Relaxed structures from a DFT study of Mn on Ga's site at the threading mixed (a+c) dislocation in GaN (P63mc)

They can include metastable forms and reference structures, such as a clean host or a free molecule. Learned potentials proposed many of the starting structures, and made any amorphous part.

The defect in the dipole's cell (Ga335MnN336, net moment 4 μB), relaxed in r2SCAN:
672
Lattice="19.2073 -19.3712 2.4399 18.9034 19.3712 -3.2153 0 0 10.3674" pbc="T T T"
N 16.955 11.993 -1.871
N 21.709 9.217 -1.779
N 20.169 11.986 -1.762
N 23.336 11.998 -1.798
N 15.478 14.839 -1.822
N 18.726 14.769 -1.666
Ga 13.678 10.165 -1.551
N 21.92 14.764 -1.642
Ga 28.042 7.452 -1.512
N 17.448 17.57 -1.456
Ga 26.45 10.166 -1.376
N 20.625 17.536 -1.44
Ga 16.893 10.118 -1.278
Ga 15.34 12.946 -1.322
Ga 24.912 7.429 -1.205
Ga 20.114 10.135 -1.152
Ga 23.298 10.161 -1.184
Ga 24.938 12.917 -1.19
Ga 26.619 4.722 -1.131
Ga 18.546 7.351 -1.141
Ga 21.756 7.391 -1.087
Ga 18.573 12.899 -1.134
Ga 21.773 12.909 -1.095
Ga 17.151 15.697 -1.011
Ga 20.334 4.615 -0.91
Ga 23.509 4.653 -0.938
Ga 20.357 15.672 -0.946
Ga 28.588 2.094 -0.812
Ga 25.456 1.922 -0.693
Ga 19.077 18.451 -0.724
Ga 35.324 0.972 -0.648
Ga 32.187 1.261 -0.647
Ga 19.142 1.823 -0.618
Ga 22.301 1.869 -0.626
N 32.563 4.786 -0.377
Ga 21.064 -0.925 -0.286
Ga 24.225 -0.883 -0.309
Ga 27.367 -0.786 -0.322
N 7.076 4.641 -0.28
Ga 12.85 0.537 -0.125
Ga 34.163 3.783 -0.126
N 10.35 4.574 -0.111
N 8.86 7.397 -0.059
Ga 26.233 -3.62 0.044
Ga 9.88 0.84 0.029
Ga 3.562 0.919 0.044
Ga 6.728 0.912 0.035
N 31.31 -4.385 0.124
N 10.524 10.207 0.105
N 12.117 7.323 0.222
Ga 16.798 -3.799 0.32
Ga 29.52 -3.514 0.286
Ga 5.44 3.695 0.261
Ga 8.651 3.663 0.331
N 29.555 4.801 0.263
Ga 28.035 -6.37 0.376
N 13.714 4.407 0.404
N 27.98 7.474 0.428
N 13.723 10.177 0.422
Ga 7.209 6.469 0.456
Ga 11.924 3.574 0.558
Ga 10.427 6.412 0.642
N 15.328 7.282 0.592
N 26.406 10.186 0.568
N 15.377 12.965 0.645
Ga 31.278 -6.29 0.733
N 12.205 -4.77 0.724
Ga 31.188 4.081 0.717
N 24.89 7.422 0.741
N 16.916 10.122 0.688
Ga 15.402 -6.587 0.834
N 26.595 4.695 0.811
N 18.564 7.331 0.822
N 20.114 10.137 0.805
N 23.277 10.17 0.767
N 18.572 12.917 0.826
N 24.894 12.948 0.759
N 10.643 -7.434 0.88
N 17.129 4.504 0.93
Ga 29.607 6.608 0.88
N 21.757 7.378 0.867
Ga 12.083 9.204 0.869
N 21.749 12.93 0.859
N 33.479 -1.665 0.968
N 20.361 4.583 1.05
N 23.519 4.629 1.013
Ga 13.672 6.287 1.019
N 17.132 15.725 0.95
N 20.322 15.704 1.011
N 28.642 2.013 1.138
Ga 28.018 9.277 1.056
Ga 13.696 12.055 1.071
N 7.55 -7.384 1.23
Ga 13.848 -4.063 1.185
Ga 33.125 -3.543 1.232
Ga 15.276 9.173 1.188
N 19.037 18.492 1.23
Ga 12.277 -6.583 1.332
N 9.225 -4.664 1.263
N 35.339 1.028 1.313
N 32.204 1.319 1.297
N 19.17 1.779 1.341
N 22.332 1.836 1.331
N 25.483 1.893 1.264
Ga 26.502 6.538 1.31
Ga 24.878 9.253 1.337
Ga 16.934 11.98 1.346
N 30.281 -0.599 1.354
N 16.013 1.633 1.357
Ga 28.197 3.843 1.399
Ga 16.951 6.4 1.405
Ga 18.509 9.2 1.402
Ga 23.339 11.995 1.435
Ga 15.449 14.796 1.392
Ga 10.692 -9.237 1.495
N 6.158 -4.605 1.49
Ga 20.188 6.452 1.549
Ga 23.369 6.486 1.518
Ga 21.715 9.229 1.452
Ga 20.156 11.979 1.464
N 11.201 -1.985 1.562
N 24.253 -0.919 1.645
N 27.381 -0.797 1.626
Ga 15.61 3.506 1.593
Ga 18.701 14.745 1.555
Ga 21.9 14.748 1.587
N 8.056 -1.849 1.679
N 14.766 -1.367 1.707
N 17.909 -1.06 1.728
N 21.09 -0.965 1.671
Ga 35.133 -0.859 1.722
Ga 18.811 3.652 1.748
Ga 25.132 3.747 1.681
Ga 9.163 -6.503 1.775
Ga 10.83 -3.823 1.846
N 4.892 -1.831 1.753
Ga 32.095 -0.613 1.841
N 12.833 0.567 1.805
Ga 21.996 3.702 1.772
N 34.133 3.858 1.808
Ga 17.423 17.534 1.767
Ga 20.596 17.513 1.787
N 19.886 -3.751 2.028
N 23.052 -3.709 1.958
N 26.281 -3.657 2.008
N 3.587 0.943 2
N 6.753 0.94 1.99
N 9.895 0.882 1.981
Ga 27.137 1.064 1.987
Ga 30.326 1.435 1.988
N 23.066 -14.723 2.121
Ga 7.765 -3.708 2.129
Ga 17.673 0.827 2.109
Ga 20.808 0.911 2.085
Ga 23.969 0.957 2.051
Ga 33.823 2.004 2.11
N 19.895 -14.721 2.186
N 21.632 -6.485 2.197
N 24.83 -6.448 2.185
Ga 4.627 -3.691 2.247
N 5.465 3.72 2.219
N 21.63 -11.977 2.27
N 24.828 -11.965 2.255
N 23.274 -9.219 2.267
N 26.493 -9.189 2.328
N 28.076 -6.383 2.34
N 16.778 -3.883 2.258
N 29.638 -3.564 2.291
Ga 14.655 0.575 2.252
N 8.682 3.698 2.293
N 16.777 -14.656 2.377
N 18.473 -11.967 2.43
N 20.096 -9.245 2.362
N 18.48 -6.537 2.376
Ga 19.563 -1.884 2.446
Ga 22.728 -1.836 2.394
Ga 25.905 -1.768 2.39
Mn 29.05 -1.698 2.38
Ga 12.88 -1.402 2.406
Ga 9.704 -1.004 2.383
Ga 6.517 -0.931 2.446
N 7.231 6.488 2.416
Ga 19.599 -18.452 2.514
Ga 16.396 -2.037 2.536
Ga 3.342 -0.924 2.481
N 11.957 3.595 2.516
N 31.068 3.757 2.531
N 16.94 -9.255 2.62
N 10.462 6.43 2.609
Ga 21.471 -15.684 2.719
N 31.349 -6.3 2.71
Ga 21.506 -4.619 2.698
Ga 24.695 -4.571 2.682
Ga 11.562 1.698 2.714
Ga 2.036 1.846 2.725
Ga 5.207 1.85 2.707
Ga 8.382 1.817 2.723
Ga 18.331 -15.678 2.829
N 15.335 -11.933 2.75
N 15.344 -6.56 2.772
Ga 27.968 -4.483 2.835
N 29.544 6.539 2.818
N 12.118 9.196 2.842
Ga 20.061 -12.919 2.939
Ga 23.223 -12.906 2.852
Ga 21.701 -10.151 2.941
Ga 24.879 -10.121 2.916
Ga 23.248 -7.364 2.852
Ga 26.455 -7.317 2.912
Ga 18.397 -4.682 2.863
Ga 7.096 4.613 2.941
Ga 32.67 4.688 2.868
Ga 28.087 -10.112 3.042
N 13.788 -9.238 3.01
Ga 20.095 -7.408 2.955
N 13.73 -3.781 3.003
N 13.734 6.297 2.997
N 27.969 9.245 2.997
N 13.72 12.063 3.045
Ga 18.555 -10.162 3.118
Ga 29.69 -7.273 3.15
Ga 10.357 4.531 3.101
Ga 16.937 -12.886 3.174
N 12.203 -11.892 3.198
Ga 16.973 -7.439 3.236
N 33.118 -3.538 3.188
Ga 8.85 7.379 3.157
N 15.307 9.17 3.16
N 12.216 -6.527 3.271
Ga 15.322 -4.721 3.33
Ga 31.349 -4.417 3.349
N 28.095 3.741 3.338
N 26.446 6.49 3.254
N 24.85 9.235 3.284
Ga 10.491 10.193 3.317
N 16.955 11.993 3.313
Ga 15.415 -10.141 3.446
N 10.636 -9.204 3.436
N 16.977 6.379 3.371
Ga 12.079 7.298 3.432
N 18.524 9.195 3.363
N 21.709 9.217 3.405
N 20.169 11.986 3.421
N 23.336 11.997 3.385
N 15.477 14.84 3.364
N 15.539 3.519 3.528
Ga 29.699 4.743 3.508
N 20.178 6.428 3.506
N 23.336 6.451 3.469
N 18.725 14.769 3.518
N 21.92 14.764 3.542
Ga 13.83 -12.8 3.593
N 25.067 3.685 3.629
Ga 13.757 4.418 3.643
Ga 13.679 10.164 3.633
Ga 13.842 -7.443 3.669
N 9.104 -6.462 3.718
N 35.099 -0.818 3.674
N 18.767 3.621 3.706
N 21.945 3.658 3.726
Ga 28.041 7.45 3.672
N 20.625 17.536 3.744
N 17.448 17.571 3.727
N 10.736 -3.74 3.782
N 32.065 -0.591 3.78
Ga 15.295 7.29 3.802
Ga 26.45 10.165 3.807
Ga 12.266 -10.104 3.867
N 30.258 1.311 3.923
Ga 16.893 10.118 3.906
Ga 15.34 12.946 3.861
Ga 12.352 -4.727 3.969
N 20.752 0.861 4.038
N 23.902 0.899 4.008
N 27.073 0.978 3.951
Ga 18.546 7.351 4.043
Ga 24.912 7.428 3.979
Ga 20.114 10.135 4.032
Ga 23.299 10.161 4
Ga 18.573 12.9 4.05
Ga 24.938 12.917 3.993
Ga 10.708 -7.414 4.124
N 7.699 -3.659 4.075
N 17.623 0.787 4.058
N 33.818 2.082 4.058
Ga 17.083 4.555 4.143
Ga 26.619 4.718 4.053
Ga 21.756 7.391 4.097
Ga 21.773 12.909 4.089
N 4.577 -3.652 4.199
Ga 33.458 -1.74 4.191
N 14.618 0.548 4.185
Ga 23.508 4.652 4.247
Ga 17.149 15.698 4.173
Ga 20.356 15.672 4.238
N 22.668 -1.891 4.348
N 25.823 -1.849 4.344
N 28.927 -1.844 4.336
N 12.826 -1.328 4.342
N 9.646 -0.953 4.342
Ga 20.334 4.615 4.274
N 19.509 -1.939 4.401
N 3.293 -0.883 4.436
N 6.46 -0.884 4.402
Ga 28.583 2.084 4.377
N 19.62 -18.42 4.47
Ga 7.575 -7.384 4.471
Ga 9.254 -4.69 4.506
N 16.392 -2.114 4.487
Ga 35.32 0.971 4.536
Ga 32.174 1.247 4.531
Ga 25.452 1.918 4.495
Ga 19.077 18.451 4.46
N 24.654 -4.615 4.642
Ga 30.29 -0.562 4.641
Ga 15.988 1.71 4.579
Ga 19.141 1.823 4.566
Ga 22.299 1.869 4.558
N 21.489 -15.661 4.672
N 21.452 -4.661 4.651
Ga 6.151 -4.621 4.725
N 11.499 1.781 4.672
N 1.989 1.887 4.679
N 5.163 1.89 4.662
N 8.342 1.865 4.68
N 18.337 -15.644 4.779
N 23.232 -12.891 4.807
N 23.226 -7.384 4.807
N 18.32 -4.739 4.808
N 27.922 -4.562 4.796
Ga 11.149 -2.072 4.795
N 32.563 4.787 4.805
N 20.055 -12.902 4.889
N 21.686 -10.149 4.892
N 24.883 -10.121 4.874
N 20.051 -7.428 4.903
N 26.452 -7.344 4.876
Ga 8.024 -1.883 4.906
Ga 14.737 -1.285 4.944
Ga 17.887 -0.998 4.95
Ga 21.061 -0.926 4.897
Ga 24.218 -0.885 4.873
Ga 27.344 -0.81 4.854
N 7.076 4.641 4.903
N 28.11 -10.113 5.008
Ga 4.863 -1.853 4.981
N 16.908 -12.865 5.116
N 18.52 -10.162 5.064
N 29.718 -7.291 5.124
Ga 12.85 0.537 5.059
Ga 34.159 3.778 5.056
N 10.35 4.574 5.072
N 8.86 7.396 5.124
Ga 18.08 -17.509 5.23
N 16.905 -7.469 5.179
Ga 23.019 -3.676 5.183
Ga 26.223 -3.631 5.228
Ga 9.88 0.84 5.213
Ga 3.561 0.919 5.228
Ga 6.728 0.912 5.219
Ga 23.101 -14.752 5.35
N 15.206 -4.812 5.268
N 31.323 -4.396 5.308
Ga 19.869 -3.71 5.26
N 10.524 10.206 5.289
Ga 19.947 -14.757 5.42
N 15.36 -10.158 5.387
Ga 21.629 -6.46 5.429
Ga 24.807 -6.429 5.41
Ga 5.439 3.695 5.444
N 29.553 4.798 5.446
N 12.117 7.323 5.406
N 13.764 -12.841 5.533
Ga 21.66 -11.991 5.503
Ga 24.838 -11.977 5.48
Ga 23.278 -9.213 5.496
Ga 26.476 -9.193 5.55
Ga 16.797 -3.8 5.504
Ga 29.497 -3.582 5.457
Ga 8.651 3.663 5.514
Ga 16.849 -14.713 5.617
Ga 20.122 -9.238 5.599
N 13.768 -7.478 5.61
Ga 18.5 -6.509 5.617
Ga 28.025 -6.387 5.563
N 13.714 4.407 5.588
Ga 7.209 6.469 5.639
N 27.98 7.472 5.612
N 13.721 10.179 5.606
Ga 18.524 -11.989 5.669
Ga 11.924 3.574 5.742
N 12.204 -10.135 5.806
Ga 10.427 6.412 5.826
N 15.327 7.282 5.775
N 26.405 10.186 5.752
N 15.374 12.966 5.828
Ga 16.987 -9.266 5.861
Ga 31.281 -6.293 5.914
N 12.205 -4.77 5.908
Ga 31.19 4.085 5.9
N 24.89 7.421 5.925
N 16.916 10.122 5.871
N 24.894 12.948 5.942
Ga 15.401 -11.971 5.991
Ga 15.401 -6.587 6.017
N 26.593 4.693 5.995
N 18.564 7.331 6.006
N 20.113 10.136 5.989
N 23.277 10.169 5.95
N 18.571 12.917 6.01
N 21.749 12.93 6.043
N 10.643 -7.435 6.064
N 17.129 4.504 6.114
Ga 29.606 6.606 6.063
N 21.758 7.377 6.051
Ga 12.082 9.204 6.053
N 17.129 15.725 6.134
N 33.477 -1.663 6.154
N 20.362 4.582 6.234
N 23.521 4.626 6.198
Ga 13.672 6.288 6.202
Ga 28.018 9.276 6.239
N 20.321 15.704 6.195
Ga 13.845 -9.269 6.253
N 28.641 2.011 6.325
Ga 13.694 12.057 6.255
Ga 12.271 -11.932 6.441
N 7.55 -7.385 6.414
N 9.225 -4.664 6.446
Ga 13.848 -4.064 6.369
Ga 33.114 -3.546 6.41
Ga 15.276 9.174 6.372
N 19.038 18.492 6.414
Ga 12.277 -6.583 6.515
N 35.341 1.029 6.497
N 32.213 1.341 6.471
N 16.013 1.633 6.54
N 19.17 1.779 6.525
N 22.333 1.835 6.515
N 25.491 1.879 6.452
Ga 26.501 6.536 6.493
Ga 24.878 9.253 6.52
Ga 16.933 11.981 6.529
N 30.282 -0.556 6.571
Ga 28.195 3.84 6.583
Ga 16.951 6.4 6.589
Ga 18.509 9.2 6.585
Ga 21.715 9.228 6.635
Ga 20.156 11.979 6.647
Ga 23.338 11.995 6.619
Ga 15.445 14.797 6.573
Ga 10.692 -9.238 6.679
N 6.157 -4.605 6.673
N 11.201 -1.985 6.746
Ga 20.188 6.452 6.732
Ga 23.37 6.484 6.701
Ga 18.699 14.745 6.739
N 24.249 -0.923 6.829
N 27.372 -0.847 6.8
Ga 15.61 3.506 6.776
Ga 21.9 14.748 6.77
N 4.892 -1.831 6.937
N 8.055 -1.849 6.863
N 14.766 -1.367 6.891
N 17.908 -1.06 6.912
N 21.088 -0.966 6.855
Ga 35.133 -0.859 6.906
Ga 18.812 3.652 6.932
Ga 25.135 3.739 6.865
Ga 9.163 -6.503 6.958
Ga 10.83 -3.823 7.03
Ga 32.105 -0.589 7.02
N 12.833 0.567 6.989
Ga 21.997 3.7 6.956
N 34.136 3.864 6.991
Ga 17.424 17.533 6.952
Ga 20.597 17.513 6.971
N 23.045 -3.711 7.141
N 18.033 -17.459 7.185
N 19.883 -3.751 7.212
N 26.259 -3.668 7.193
N 3.588 0.943 7.184
N 6.753 0.94 7.174
N 9.895 0.882 7.165
Ga 23.969 0.954 7.237
Ga 27.149 1.041 7.167
Ga 30.34 1.453 7.172
N 23.065 -14.724 7.305
Ga 7.764 -3.708 7.313
Ga 17.673 0.827 7.293
Ga 20.808 0.911 7.269
Ga 33.829 2.011 7.292
N 19.894 -14.721 7.37
N 24.827 -11.967 7.438
N 21.629 -6.486 7.381
N 24.824 -6.455 7.368
N 16.776 -3.884 7.442
Ga 4.627 -3.691 7.431
N 29.535 -3.576 7.4
Ga 14.655 0.575 7.436
N 5.466 3.72 7.402
N 21.629 -11.979 7.454
N 20.095 -9.246 7.546
N 23.272 -9.222 7.451
N 26.489 -9.195 7.512
N 28.062 -6.395 7.53
Ga 29.04 -1.676 7.523
N 8.682 3.699 7.477
N 16.774 -14.66 7.561
N 18.472 -11.969 7.614
N 18.478 -6.538 7.56
Ga 19.561 -1.884 7.63
Ga 22.723 -1.838 7.578
Ga 25.887 -1.784 7.581
Ga 12.88 -1.402 7.59
Ga 9.704 -1.004 7.566
Ga 6.517 -0.931 7.63
N 7.232 6.489 7.599
Ga 19.597 -18.452 7.697
Ga 16.395 -2.037 7.72
Ga 3.342 -0.924 7.665
N 11.957 3.595 7.7
N 31.069 3.768 7.712
N 16.939 -9.255 7.803
N 10.462 6.43 7.792
Ga 21.47 -15.685 7.902
N 15.335 -11.933 7.934
N 31.341 -6.294 7.893
Ga 21.502 -4.621 7.882
Ga 24.683 -4.579 7.867
Ga 11.562 1.698 7.898
Ga 2.037 1.846 7.909
Ga 8.382 1.817 7.906
Ga 5.207 1.85 7.891
Ga 18.33 -15.678 8.013
Ga 23.222 -12.907 8.036
Ga 23.244 -7.368 8.036
N 15.343 -6.56 7.956
Ga 18.395 -4.683 8.047
Ga 27.946 -4.494 8.015
N 29.545 6.543 8.001
N 12.117 9.197 8.026
Ga 20.061 -12.92 8.123
Ga 21.699 -10.152 8.124
Ga 24.877 -10.124 8.101
Ga 20.094 -7.409 8.139
Ga 26.447 -7.325 8.098
Ga 7.096 4.614 8.125
Ga 32.673 4.69 8.053
Ga 28.085 -10.113 8.226
N 13.787 -9.239 8.194
N 13.73 -3.782 8.187
N 13.734 6.297 8.18
N 27.969 9.247 8.181
N 13.718 12.067 8.228
Ga 18.554 -10.163 8.302
Ga 29.683 -7.274 8.333
Ga 10.357 4.531 8.285
Ga 8.85 7.38 8.341
N 15.307 9.171 8.344
Ga 16.936 -12.888 8.357
N 12.203 -11.893 8.382
Ga 16.972 -7.439 8.42
N 33.108 -3.537 8.37
N 26.446 6.492 8.437
N 12.215 -6.527 8.455
Ga 15.321 -4.721 8.514
Ga 31.342 -4.418 8.534
N 28.097 3.75 8.521
N 18.524 9.195 8.547
N 24.85 9.236 8.467
Ga 10.491 10.195 8.501
Ga 15.415 -10.141 8.63
N 10.636 -9.205 8.62
N 16.977 6.379 8.555
Ga 12.079 7.298 8.615
N 15.539 3.519 8.712
Ga 29.701 4.749 8.691
N 20.178 6.428 8.69
N 23.336 6.452 8.652
Ga 13.831 -12.8 8.777
N 25.068 3.687 8.811
Ga 13.757 4.418 8.826
Ga 13.841 -7.444 8.853
N 9.104 -6.462 8.902
N 35.102 -0.818 8.859
N 18.767 3.621 8.89
N 21.946 3.658 8.909
N 10.736 -3.74 8.966
N 32.084 -0.567 8.952
Ga 15.295 7.291 8.986
Ga 12.265 -10.105 9.05
N 27.079 0.986 9.124
N 30.278 1.349 9.108
Ga 12.351 -4.727 9.153
N 17.624 0.787 9.242
N 20.754 0.861 9.222
N 23.905 0.9 9.192
N 33.827 2.091 9.244
Ga 10.708 -7.415 9.308
N 7.699 -3.659 9.259
Ga 17.083 4.555 9.327
N 4.577 -3.652 9.383
Ga 33.457 -1.734 9.373
N 14.618 0.548 9.369
N 22.674 -1.889 9.533
N 25.842 -1.837 9.537
N 28.956 -1.755 9.473
N 12.826 -1.328 9.526
N 9.646 -0.953 9.526
N 19.511 -1.938 9.585
N 3.293 -0.883 9.62
N 6.46 -0.884 9.586
N 19.621 -18.42 9.654
Ga 7.575 -7.384 9.655
Ga 9.253 -4.69 9.69
N 16.393 -2.114 9.671
N 21.456 -4.66 9.835
N 24.662 -4.61 9.828
Ga 30.315 -0.519 9.813
Ga 15.989 1.71 9.762
N 5.164 1.89 9.846
N 21.49 -15.66 9.856
Ga 6.15 -4.621 9.909
N 11.499 1.781 9.856
N 1.99 1.888 9.863
N 8.342 1.865 9.863
N 18.338 -15.643 9.962
N 23.233 -12.889 9.991
N 23.229 -7.381 9.992
N 18.322 -4.739 9.992
N 27.951 -4.528 9.994
Ga 11.149 -2.072 9.979
N 20.056 -12.901 10.072
N 21.687 -10.148 10.076
N 24.885 -10.118 10.059
N 20.052 -7.427 10.087
N 26.458 -7.334 10.062
Ga 8.024 -1.883 10.089
Ga 14.738 -1.285 10.128
Ga 17.888 -0.997 10.134
N 18.521 -10.161 10.247
N 28.11 -10.111 10.192
Ga 4.863 -1.854 10.165
N 16.909 -12.862 10.299
N 29.719 -7.289 10.306
Ga 18.081 -17.508 10.414
N 16.906 -7.468 10.363
Ga 19.871 -3.71 10.444
Ga 23.023 -3.674 10.368
Ga 23.102 -14.751 10.534
N 15.207 -4.811 10.452
Ga 19.948 -14.757 10.604
N 15.361 -10.157 10.571
Ga 21.631 -6.459 10.612
Ga 24.81 -6.425 10.595
N 13.765 -12.838 10.717
Ga 21.66 -11.99 10.687
Ga 24.839 -11.975 10.664
Ga 23.28 -9.211 10.68
Ga 26.479 -9.186 10.734
Ga 16.852 -14.71 10.801
Ga 20.123 -9.237 10.782
N 13.768 -7.477 10.793
Ga 18.501 -6.509 10.801
Ga 18.526 -11.987 10.852
N 12.204 -10.133 10.99
Ga 16.988 -9.265 11.045
Ga 15.403 -11.97 11.175
Ga 13.845 -9.268 11.437
Ga 12.272 -11.93 11.624
N 18.035 -17.458 12.368
